Relaxed point defects in Cd5ZnO6 (C2/m)

Each is one defect in a periodic cell, named by the atoms that it adds and removes. Nearby atoms may have rearranged, and its site needn't be the most stable one. Unless it was free, the lattice is the bulk crystal's, which may come from another functional.

N in place of one O atom (Cd30NO35Zn6, charge +1, atomic moments summing to 1.7 μB), relaxed in r2SCAN:
72
Lattice="-6.6339 -4.9308 -5.3489 -6.6339 4.9308 -5.3489 3.7697 0 -10.6991" pbc="T T T"
Zn -7.59 0.001 -18.738
N -9.313 -0.007 -17.525
O -6.694 -1.584 -17.383
O -6.69 1.594 -17.39
Cd -5.693 0.001 -16.046
O -1.9 -3.347 -14.687
O -4.713 -1.572 -14.668
O -4.714 1.569 -14.672
O -1.909 3.351 -14.679
O -7.739 -0.003 -14.622
O -2.055 -0.002 -14.608
Cd -3.818 -3.25 -13.394
Cd -6.654 -1.643 -13.369
Cd -0.961 -1.633 -13.38
Zn -9.491 0 -13.364
Zn -3.809 0 -13.375
Cd -6.652 1.639 -13.37
Cd -0.962 1.634 -13.378
Cd -3.827 3.248 -13.394
O -5.732 -3.36 -12.079
O -8.581 -1.564 -12.06
O -2.898 -1.577 -12.068
O -11.242 -0.001 -12.139
O -5.562 -0.002 -12.144
O 0.116 0.002 -12.135
O -8.584 1.557 -12.065
O -2.904 1.56 -12.074
O -5.73 3.351 -12.075
Cd -1.889 -3.259 -10.677
Cd -4.758 -1.636 -10.693
Cd 0.937 -1.629 -10.7
Cd -7.581 -0.002 -10.703
Cd -1.911 -0.002 -10.695
Cd -4.758 1.631 -10.691
Cd 0.935 1.632 -10.7
Cd -1.896 3.257 -10.676
O -0.939 1.591 -9.359
O -3.744 -3.363 -9.343
O -6.608 -1.56 -9.321
O -0.932 -1.583 -9.347
O -3.944 -0.004 -9.257
O -6.614 1.563 -9.327
O -3.751 3.358 -9.34
O -9.665 -0.002 -9.226
O 1.732 0.007 -9.224
Cd -5.691 -3.286 -8.028
Cd -8.536 -1.646 -8.025
Cd -2.853 -1.64 -8.016
Zn -5.693 0 -8.028
Zn -0.007 -0.007 -8
Cd -8.535 1.647 -8.025
Cd -2.853 1.637 -8.018
Cd -5.693 3.286 -8.029
O -7.461 0.001 -6.789
O -1.743 0 -6.808
O -7.628 -3.37 -6.729
O -4.78 -1.574 -6.715
O -4.785 1.567 -6.72
O -7.621 3.368 -6.72
Cd -6.627 -4.928 -5.369
Cd -6.638 -1.632 -5.361
Cd -0.955 -1.64 -5.35
Cd -6.638 1.631 -5.36
Cd -0.957 1.64 -5.35
Cd -3.799 3.288 -5.35
Cd -3.797 -3.289 -5.349
Cd -3.8 -0.001 -5.347
Cd 1.871 -0.001 -5.342
O -2.799 -1.563 -3.982
O -2.808 1.57 -3.988
O -0.126 0.002 -3.925
Zn -1.898 0.001 -2.677

N in place of one O atom (Cd30NO35Zn6, charge +3), loosely relaxed in r2SCAN:
72
Lattice="-6.6339 -4.9308 -5.3489 -6.6339 4.9308 -5.3489 3.7697 0 -10.6991" pbc="T T T"
Zn -7.645 -0.054 -18.728
O -9.369 -0.046 -17.467
O -6.806 1.571 -17.452
O -6.792 -1.658 -17.439
Cd -5.761 -0.048 -16.174
Cd -8.492 -1.629 -15.956
Cd -8.497 1.531 -15.971
Cd -2.874 4.896 -16.049
O -4.726 -1.699 -14.799
O -1.919 -0.049 -14.751
O -4.715 1.557 -14.829
O -1.918 3.308 -14.665
O -1.933 -3.35 -14.647
O -7.576 -0.03 -14.56
Zn -3.774 -0.093 -14.153
Cd -3.837 -3.391 -13.428
Cd -0.93 -1.664 -13.449
Cd -6.573 1.64 -13.354
Cd -0.973 1.587 -13.421
Cd -3.828 3.211 -13.378
Cd -6.58 -1.664 -13.342
Zn -9.417 -0.001 -13.291
N -3.914 -0.004 -12.246
O -11.231 0 -12.077
O -5.712 3.396 -12.073
O -5.503 -3.112 -11.958
O -8.501 -1.541 -12.015
O -0.24 -0.063 -12.038
O -5.333 0.188 -12.006
O -3.241 1.287 -11.975
O -8.5 1.518 -12.02
Cd 0.893 -1.651 -10.757
Cd 0.885 1.548 -10.759
Cd -4.711 -4.906 -10.703
Cd -7.506 -3.271 -10.703
Cd -10.405 1.622 -10.672
Cd -7.562 3.283 -10.7
Cd -7.624 -0.01 -10.574
Cd -4.642 -1.626 -10.532
Cd -1.945 -0.025 -10.549
Cd -4.806 1.822 -10.431
O -3.657 -3.394 -9.286
O -0.94 -1.661 -9.337
O -6.566 -1.559 -9.277
O 1.685 -0.064 -9.253
O -0.894 1.573 -9.298
O -3.662 3.418 -9.265
O -9.663 -0.022 -9.209
O -3.881 0.004 -9.179
O -6.625 1.544 -9.223
Zn -0.026 -0.106 -8.082
Cd -5.645 -3.317 -8.03
Cd -8.545 -1.689 -8.026
Zn -5.68 -0.016 -7.993
Cd -8.561 1.632 -8.005
Cd -2.79 1.665 -7.959
Cd -5.669 3.328 -7.976
Cd -2.798 -1.675 -7.945
O -7.672 -3.468 -6.775
O -7.492 -0.043 -6.757
O -1.647 0.024 -6.803
O -7.683 3.412 -6.776
O -4.737 -1.604 -6.725
O -4.754 1.579 -6.732
Cd -6.609 -1.77 -5.494
Cd -6.614 1.69 -5.476
Cd -3.735 -0.004 -5.395
Cd -3.771 3.267 -5.321
O -2.759 -1.554 -3.978
O -0.025 -0.008 -3.97
O -2.756 1.508 -3.965
Zn -1.788 -0.015 -2.784

N in place of one O atom (Cd30NO35Zn6, atomic moments summing to 0.8 μB), loosely relaxed in r2SCAN:
72
Lattice="-6.6339 -4.9308 -5.3489 -6.6339 4.9308 -5.3489 3.7697 0 -10.6991" pbc="T T T"
Zn -7.596 -0.011 -18.733
O -9.359 0.005 -17.493
O -6.699 -1.563 -17.426
O -6.664 1.555 -17.409
Cd -8.54 -1.633 -16.049
Cd -5.703 0.001 -16.05
Cd -2.864 1.636 -16.043
Cd -5.696 3.29 -16.045
O -1.866 -3.381 -14.696
O -4.742 -1.582 -14.71
O -4.696 1.543 -14.656
O -1.868 3.364 -14.67
O -7.735 0.024 -14.627
O -2.036 -0.004 -14.615
Cd -3.803 -3.287 -13.392
Cd -0.955 -1.653 -13.373
Cd -6.655 -1.639 -13.382
Zn -9.487 0.006 -13.38
Zn -3.811 -0.024 -13.36
Cd -6.645 1.648 -13.372
Cd -0.957 1.645 -13.378
Cd -3.804 3.28 -13.374
O -5.747 -3.387 -12.097
O -8.576 -1.556 -12.087
N -2.902 -1.546 -12.081
O -11.237 -0.001 -12.146
O -5.611 0.012 -12.126
O 0.137 0.005 -12.146
O -8.585 1.58 -12.07
O -2.894 1.552 -12.062
O -5.724 3.36 -12.056
Cd -1.905 -3.277 -10.707
Cd -10.425 -1.639 -10.702
Cd -4.753 -1.621 -10.695
Cd -7.594 0.004 -10.7
Cd -1.904 0 -10.678
Cd -10.424 1.64 -10.7
Cd -4.754 1.64 -10.69
Cd 0.93 1.638 -10.706
O -6.587 -1.581 -9.355
O -0.934 1.568 -9.35
O -3.763 -3.366 -9.332
O -0.877 -1.535 -9.288
O -9.602 -0.005 -9.266
O 1.77 0.006 -9.261
O -6.61 1.579 -9.333
O -3.757 3.369 -9.334
O -3.959 0.017 -9.22
Cd -5.69 -3.286 -8.023
Cd -8.527 -1.644 -8.026
Cd -2.85 -1.637 -8.022
Zn -5.688 0.003 -8.014
Zn -0.004 -0.002 -8.019
Cd -8.524 1.641 -8.024
Cd -2.851 1.652 -8.019
Cd -5.691 3.286 -8.023
O -7.425 -0.011 -6.802
O -1.772 0.006 -6.775
O -7.621 -3.366 -6.728
O -4.779 -1.571 -6.715
O -4.784 1.575 -6.706
O -7.618 3.35 -6.699
Cd -0.952 1.643 -5.352
Cd -6.629 4.925 -5.353
Cd -6.629 -1.646 -5.35
Cd -0.956 -1.64 -5.349
Cd -3.79 0 -5.349
Cd 1.881 -0.002 -5.347
O -2.813 -1.566 -3.967
O -2.8 1.578 -3.99
O -0.153 -0.005 -3.901
Zn -1.894 0.001 -2.678

N in place of one O atom (Cd30NO35Zn6, charge +2, atomic moments summing to 2.6 μB), relaxed in r2SCAN:
72
Lattice="-6.6339 -4.9308 -5.3489 -6.6339 4.9308 -5.3489 3.7697 0 -10.6991" pbc="T T T"
Zn -7.566 -0.004 -18.761
N -9.297 -0.009 -17.533
O -6.718 -1.548 -17.419
O -6.723 1.558 -17.416
Cd -5.694 0.001 -16.046
O -4.715 -1.579 -14.676
O -4.714 1.574 -14.677
O -1.894 3.372 -14.663
O -1.885 -3.388 -14.646
O -7.732 -0.003 -14.622
O -2.063 -0.003 -14.609
Cd -3.825 -3.244 -13.392
Cd -6.652 -1.643 -13.367
Cd -0.964 -1.628 -13.378
Zn -9.49 0.001 -13.365
Zn -3.808 0.001 -13.374
Cd -6.651 1.639 -13.367
Cd -0.964 1.628 -13.381
Cd -3.832 3.244 -13.399
O -5.719 -3.366 -12.071
O -8.579 -1.563 -12.064
O -2.899 -1.571 -12.067
O -11.245 -0.001 -12.138
O -5.559 -0.001 -12.148
O 0.118 0.003 -12.133
O -8.582 1.56 -12.065
O -2.899 1.575 -12.072
O -5.718 3.357 -12.069
Cd -1.896 -3.254 -10.668
Cd -4.755 -1.629 -10.691
Cd 0.932 -1.631 -10.705
Cd -7.571 0 -10.709
Cd -1.913 -0.001 -10.697
Cd -4.756 1.63 -10.69
Cd 0.932 1.633 -10.705
Cd -1.897 3.254 -10.669
O -0.928 -1.589 -9.353
O -0.933 1.598 -9.369
O -3.748 -3.369 -9.345
O -6.609 -1.562 -9.322
O -6.613 1.562 -9.327
O -3.754 3.37 -9.347
O -9.672 -0.003 -9.227
O -3.943 -0.002 -9.248
O 1.73 0.008 -9.223
Cd -5.691 -3.281 -8.022
Cd -8.528 -1.648 -8.027
Cd -2.854 -1.637 -8.016
Zn -5.695 0.002 -8.027
Zn -0.002 -0.014 -8.001
Cd -8.529 1.649 -8.027
Cd -2.853 1.638 -8.021
Cd -5.695 3.279 -8.023
O -7.467 0.001 -6.786
O -1.732 0.002 -6.818
O -7.631 -3.366 -6.719
O -4.782 -1.578 -6.705
O -4.786 1.568 -6.715
O -7.632 3.368 -6.72
Cd -3.796 -3.284 -5.353
Cd -6.635 -1.631 -5.356
Cd -0.959 -1.645 -5.35
Cd -6.635 1.629 -5.36
Cd -0.961 1.642 -5.352
Cd -3.795 3.282 -5.359
Cd -3.8 -0.001 -5.345
Cd 1.839 -0.001 -5.316
O -2.802 -1.563 -3.98
O -2.805 1.57 -3.985
O -0.12 0.002 -3.925
Zn -1.902 -0.002 -2.676
Cd 0.004 0.002 -0.019

N in place of one O atom (Cd60NO71Zn12, charge -1), relaxed in r2SCAN:
144
Lattice="10.4036 -4.9308 -5.3502 -4.749 4.9308 -10.6984 7.564 9.8616 -5.35" pbc="T T T"
O 11.209 9.875 -19.953
Cd 9.438 6.578 -18.719
Cd 12.278 8.217 -18.725
Zn 9.441 9.87 -18.716
O 10.518 4.929 -17.486
O 7.665 9.854 -17.482
O 7.501 3.364 -17.428
O 7.509 6.5 -17.426
O 10.349 8.29 -17.413
Cd 11.336 6.572 -16.05
Cd 5.653 13.149 -16.055
Cd 5.657 3.29 -16.042
Cd 8.488 4.93 -16.043
Cd 5.652 6.572 -16.045
Cd 8.496 8.22 -16.047
Cd 5.659 9.861 -16.045
Cd 8.495 11.501 -16.047
O 6.657 1.541 -14.711
O 3.774 3.353 -14.725
O 9.47 3.362 -14.668
O 6.506 4.954 -14.662
O 3.812 6.48 -14.662
O 9.489 6.505 -14.684
O 15.164 6.499 -14.682
O 6.651 8.301 -14.673
O 12.322 8.29 -14.687
O 6.648 11.429 -14.681
O 3.809 13.211 -14.689
O 12.144 4.928 -14.605
O 3.627 9.857 -14.604
O 9.307 9.86 -14.606
Zn 7.556 -0.005 -13.376
Cd 10.39 1.645 -13.373
Cd 1.882 3.285 -13.367
Zn 10.393 4.932 -13.374
Cd 1.872 6.577 -13.374
Cd 7.551 6.569 -13.368
Cd 13.233 6.577 -13.377
Cd 4.709 8.214 -13.374
Cd 10.394 8.216 -13.375
Zn 1.872 9.86 -13.368
Zn 7.553 9.859 -13.375
Cd 4.713 11.506 -13.372
Cd 4.73 1.669 -13.348
Cd 7.522 3.286 -13.349
Zn 4.749 4.872 -13.315
O 8.683 4.948 -12.15
O 5.808 -0.043 -12.146
O 2.739 1.527 -12.083
O 8.492 1.541 -12.067
O -0.067 3.36 -12.073
N 5.608 3.381 -12.074
O 11.308 3.362 -12.059
O 14.319 4.935 -12.137
O 2.888 4.957 -12.116
O -0.074 6.501 -12.068
O 11.313 6.505 -12.067
O 5.621 6.557 -12.057
O 2.771 8.302 -12.06
O 8.463 8.299 -12.069
O 5.798 9.872 -12.139
O 2.781 11.419 -12.067
Cd 6.616 -1.637 -10.699
Cd 3.778 0.008 -10.702
Cd 9.448 -0.001 -10.697
Cd 12.29 1.644 -10.695
Cd 6.58 1.678 -10.735
Cd 3.801 3.299 -10.707
Cd 9.438 3.289 -10.704
Cd 15.133 3.301 -10.691
Cd 0.933 4.93 -10.701
Cd 6.595 4.904 -10.713
Cd 12.288 4.932 -10.697
Cd -1.909 6.569 -10.698
Cd 3.77 6.567 -10.693
Cd 9.449 6.569 -10.701
Cd 0.921 8.218 -10.693
Cd 6.607 8.22 -10.701
Cd 3.77 9.86 -10.699
Cd 9.451 9.859 -10.701
Cd 6.612 11.501 -10.7
O 10.438 -1.566 -9.333
O 7.42 0.02 -9.28
O 4.761 1.527 -9.279
O 10.45 1.567 -9.328
O 1.942 3.358 -9.343
O 7.636 3.377 -9.275
O 13.29 3.376 -9.321
O -1.087 4.918 -9.264
O 10.271 4.93 -9.264
O 1.91 6.509 -9.325
O 7.585 6.479 -9.344
O 13.271 6.502 -9.336
O 4.756 8.306 -9.321
O 10.431 8.29 -9.33
O 7.422 9.858 -9.262
O 4.555 4.956 -9.205
Cd 8.502 -1.636 -8.029
Zn 5.665 0.005 -8.03
Zn 11.348 0.002 -8.022
Cd 2.83 1.643 -8.021
Cd 8.507 1.642 -8.025
Cd 0 3.286 -8.029
Cd 5.668 3.286 -8.032
Cd 11.344 3.286 -8.023
Zn 2.828 4.935 -8.019
Zn 8.504 4.919 -8.026
Cd 5.667 6.577 -8.02
Cd 11.347 6.571 -8.025
Cd 2.829 8.217 -8.018
Cd 8.502 8.207 -8.031
Zn 5.667 9.864 -8.024
O 3.903 -0.008 -6.775
O 9.591 -0.001 -6.8
O 1.088 4.925 -6.793
O 6.744 4.93 -6.775
O 9.412 -3.365 -6.732
O 6.57 -1.556 -6.738
O 0.899 1.567 -6.719
O 6.578 1.571 -6.705
O -1.93 3.351 -6.722
O 3.741 3.359 -6.705
O 9.421 3.359 -6.698
O 3.737 6.513 -6.695
O 9.406 6.486 -6.727
O 6.576 8.294 -6.718
Cd 7.566 -3.286 -5.35
Cd 7.561 9.861 -5.35
Cd 4.728 -1.641 -5.349
Cd 7.564 0.006 -5.349
Cd 4.724 1.637 -5.349
Cd 1.887 3.29 -5.348
Cd 7.566 3.285 -5.344
Cd 4.728 4.931 -5.349
Cd 7.565 6.566 -5.347
O 2.87 1.565 -3.981
O 5.716 3.365 -3.976
O 5.715 6.497 -3.976
O 5.528 -0.004 -3.908
O 2.703 4.93 -3.909
Zn 3.78 -0.004 -2.676
Cd 0.94 1.642 -2.672
Cd 3.781 3.286 -2.674
O 2.024 -0.01 -1.451

La in place of one Cd atom (Cd59LaO72Zn12, charge +1), relaxed in r2SCAN:
144
Lattice="10.4036 -4.9308 -5.3502 -4.749 4.9308 -10.6984 7.564 9.8616 -5.35" pbc="T T T"
O 11.174 9.827 -19.988
Cd 9.43 6.572 -18.726
Cd 12.273 8.161 -18.722
Zn 9.366 9.811 -18.744
O 10.521 4.938 -17.493
O 7.671 9.858 -17.486
O 7.519 3.374 -17.429
O 7.506 6.498 -17.412
O 10.34 8.329 -17.439
Cd 5.665 3.331 -16.102
Cd 8.505 4.934 -16.059
Cd 5.657 6.583 -16.046
Cd 11.329 6.568 -16.049
Cd 8.487 8.22 -16.049
Cd 14.178 8.204 -16.031
Cd 11.287 9.837 -15.986
Cd 5.652 9.866 -16.044
Cd 8.475 11.504 -16.036
O 6.664 1.598 -14.737
O 3.764 3.377 -14.736
O 9.491 3.372 -14.686
O 3.803 6.515 -14.683
O 9.478 6.499 -14.686
O 15.166 6.494 -14.674
O 6.643 8.295 -14.677
O 12.315 8.286 -14.676
O 6.636 11.433 -14.674
O 3.803 13.267 -14.655
O 6.432 4.917 -14.581
O 12.143 4.929 -14.613
O 3.626 9.878 -14.607
O 9.303 9.858 -14.602
Cd 10.395 1.645 -13.376
La 4.712 1.651 -13.371
Cd 1.821 3.317 -13.376
Cd 7.602 3.32 -13.373
Zn 10.399 4.936 -13.375
Zn 4.71 5.034 -13.374
Cd 1.87 6.581 -13.378
Cd 7.553 6.585 -13.372
Cd 13.222 6.57 -13.385
Cd 4.712 8.239 -13.374
Cd 10.386 8.208 -13.36
Zn 1.871 9.854 -13.377
Zn 7.552 9.864 -13.368
Cd 4.714 11.508 -13.367
Zn 7.619 -0.047 -13.349
O 2.99 4.914 -12.166
O 14.305 4.92 -12.151
O 5.812 -0.035 -12.108
O 8.432 1.553 -12.09
O -0.066 3.371 -12.063
O 11.289 3.363 -12.073
O 8.647 4.944 -12.138
O -0.05 6.493 -12.072
O 5.619 6.512 -12.067
O 11.306 6.494 -12.062
O 2.781 8.291 -12.071
O 8.46 8.297 -12.063
O 5.799 9.868 -12.136
O 2.779 11.418 -12.062
O 2.757 1.593 -12.013
O 5.66 3.375 -12.012
Cd 15.083 6.564 -10.761
Cd 9.456 0.002 -10.697
Cd 12.284 1.643 -10.701
Cd -1.91 3.288 -10.694
Cd 9.453 3.297 -10.696
Cd 15.118 3.274 -10.716
Cd 0.924 4.932 -10.691
Cd 12.278 4.927 -10.7
Cd 6.622 4.95 -10.686
Cd -1.889 6.574 -10.71
Cd 3.769 6.581 -10.698
Cd 9.454 6.577 -10.695
Cd 0.933 8.224 -10.705
Cd 6.61 8.229 -10.696
Cd 3.772 9.858 -10.697
Cd 6.65 1.635 -10.639
Cd 3.763 3.329 -10.646
O 10.439 -1.562 -9.325
O 4.757 1.567 -9.345
O 10.43 1.571 -9.337
O 1.913 3.374 -9.318
O 7.61 3.369 -9.321
O 13.263 3.36 -9.331
O -1.09 4.927 -9.257
O 10.266 4.937 -9.257
O 1.919 6.494 -9.338
O 7.604 6.499 -9.328
O 13.302 6.481 -9.308
O 4.759 8.297 -9.33
O 10.45 8.295 -9.33
O 7.425 9.864 -9.254
O 7.426 -0.007 -9.246
O 4.583 4.945 -9.249
Cd 8.508 -1.643 -8.027
Zn 5.663 -0.002 -8.022
Zn 11.352 0.006 -8.035
Cd 2.825 1.648 -8.015
Cd 8.511 1.652 -8.014
Cd -0.003 3.282 -8.015
Cd 5.668 3.294 -8.019
Cd 11.332 3.282 -8.023
Zn 2.824 4.941 -8.012
Zn 8.509 4.936 -8.019
Cd 5.668 6.58 -8.024
Cd 11.342 6.575 -8.021
Cd 2.82 8.214 -8.03
Cd 8.512 8.212 -8.039
Zn 5.666 9.857 -8.031
O 3.91 0.002 -6.795
O 9.595 0.016 -6.799
O 1.065 4.937 -6.784
O 6.751 4.936 -6.79
O 9.415 -3.363 -6.704
O 6.564 -1.566 -6.73
O 0.898 1.565 -6.715
O 6.567 1.571 -6.727
O -1.935 3.363 -6.71
O 3.732 3.369 -6.724
O 9.413 3.372 -6.712
O 3.73 6.499 -6.72
O 9.413 6.506 -6.711
O 6.576 8.29 -6.726
Cd 4.721 -1.637 -5.356
Cd 7.549 0.02 -5.365
Cd 4.718 1.647 -5.355
Cd 4.72 4.93 -5.353
Cd 7.562 6.573 -5.352
Cd 7.608 9.838 -5.416
Cd 1.888 0.002 -5.348
Cd -0.949 1.64 -5.345
Cd 1.885 3.293 -5.348
Cd 7.561 3.301 -5.349
O 2.875 1.567 -3.981
O 5.714 3.367 -3.984
O 5.71 6.491 -3.985
O 5.527 0.009 -3.916
O 2.697 4.935 -3.914
Zn 3.775 0.006 -2.678
Cd 0.947 1.651 -2.684
Cd 3.787 3.289 -2.684
O 2.028 -0.001 -1.446

La in place of one Cd atom (Cd29LaO36Zn6, atomic moments summing to 0.7 μB), loosely relaxed in HSE06:
72
Lattice="-6.6339 -4.9308 -5.3489 -6.6339 4.9308 -5.3489 3.7697 0 -10.6991" pbc="T T T"
Zn -7.536 -0.054 -18.708
O -9.347 -0.024 -17.471
O -6.7 -1.573 -17.417
O -6.725 1.557 -17.435
Cd -5.707 0.011 -16.064
Cd -8.542 -1.642 -16.033
Cd -8.511 1.636 -15.989
O -1.868 -3.328 -14.737
O -4.751 -1.565 -14.726
O -4.727 1.583 -14.694
O -1.889 3.395 -14.667
O -7.725 0.003 -14.601
O -2.096 -0.01 -14.582
La -3.799 -3.273 -13.374
Cd -6.694 -1.614 -13.363
Cd -0.923 -1.615 -13.384
Zn -9.485 -0.006 -13.358
Zn -3.808 0.102 -13.376
Cd -6.643 1.642 -13.356
Cd -0.971 1.645 -13.39
Cd -3.806 3.251 -13.374
O -5.517 -0.009 -12.165
O -8.577 -1.564 -12.054
O -11.245 0.001 -12.147
O 0.113 0.002 -12.149
O -8.568 1.564 -12.071
O -2.89 1.577 -12.058
O -5.721 3.391 -12.08
O -5.744 -3.33 -12.015
O -2.854 -1.571 -12.011
Cd 0.898 1.636 -10.756
Cd -10.429 -1.641 -10.697
Cd 0.929 -1.642 -10.716
Cd -7.599 0.003 -10.685
Cd -1.907 0.014 -10.682
Cd -10.413 1.642 -10.71
Cd -4.743 1.644 -10.69
Cd -4.756 -1.595 -10.641
Cd -4.792 4.907 -10.622
O -3.766 -3.35 -9.353
O -6.592 1.576 -9.352
O -6.605 -1.552 -9.317
O -0.913 -1.571 -9.322
O -9.613 -0.002 -9.262
O -3.914 0.019 -9.251
O 1.732 -0.021 -9.28
O -0.891 1.564 -9.315
O -3.748 3.356 -9.32
Cd -5.691 -3.276 -8.024
Cd -8.528 -1.649 -8.029
Cd -2.857 -1.648 -8.015
Zn -0.075 -0.056 -8.037
Zn -5.691 0.013 -8.023
Cd -8.531 1.649 -8.039
Cd -2.851 1.649 -8.01
Cd -5.691 3.27 -8.023
O -7.466 0.019 -6.797
O -1.768 0 -6.786
O -7.621 -3.358 -6.701
O -4.777 -1.555 -6.727
O -4.79 1.571 -6.699
O -7.633 3.352 -6.725
Cd -6.628 -1.598 -5.406
Cd -0.955 -1.641 -5.351
Cd -3.784 0.003 -5.361
Cd -6.637 1.644 -5.358
Cd -6.592 4.909 -5.423
Cd -0.97 1.643 -5.337
O -2.804 -1.561 -3.991
O -2.818 1.568 -3.978
O -0.137 0 -3.903
Zn -1.894 -0.002 -2.688
